Relaxed structures from a DFT study of a free-standing (001) film of 3 cation layers cut from monoclinic (P21/c) ZrO2; bare

They can include metastable forms, forms that only their symmetry keeps from distorting, and reference structures, such as a clean host or a free molecule. Many lattices were held, and may come from another functional. Learned potentials proposed many of the starting structures, and made any amorphous part.

A film (12 O and 6 Zr atoms), relaxed in r2SCAN+rVV10:
18
Lattice="5.1297 0 0 0 5.2336 0 0 0 21.4" pbc="T T F"
O 4.123 1.519 6.977
O 1.317 4.196 7.303
Zr 2.899 0.234 7.885
Zr 0.147 2.798 8.118
O 1.648 1.547 8.644
O 3.685 3.891 9.024
O 4.038 1.2 9.549
O 0.912 3.595 10.064
Zr 2.575 2.396 10.442
Zr 4.863 5.038 10.885
O 1.323 1.031 11.262
O 3.196 3.953 11.775
O 3.784 1.382 12.117
O 0.417 4.347 12.852
Zr 2.13 0.336 13.126
Zr 3.984 3.046 13.474
O 2.192 2.051 14.031
O 3.214 4.529 14.423

A film (12 O and 6 Zr atoms), relaxed in r2SCAN+rVV10:
18
Lattice="5.1297 0 0 0 5.2336 0 0 0 21.2" pbc="T T F"
O 4.167 1.538 7.004
O 1.602 4.155 7.004
Zr 2.932 0.266 7.876
Zr 0.367 2.883 7.876
O 1.482 1.405 8.721
O 4.046 4.022 8.721
O 3.808 1.14 9.732
O 1.243 3.757 9.732
Zr 2.384 2.272 10.601
Zr 4.949 4.889 10.601
O 0.962 1.138 11.47
O 3.527 3.755 11.47
O 3.29 1.401 12.479
O 0.724 4.018 12.48
Zr 1.839 0.261 13.326
Zr 4.404 2.878 13.326
O 0.605 1.534 14.196
O 3.169 4.15 14.196
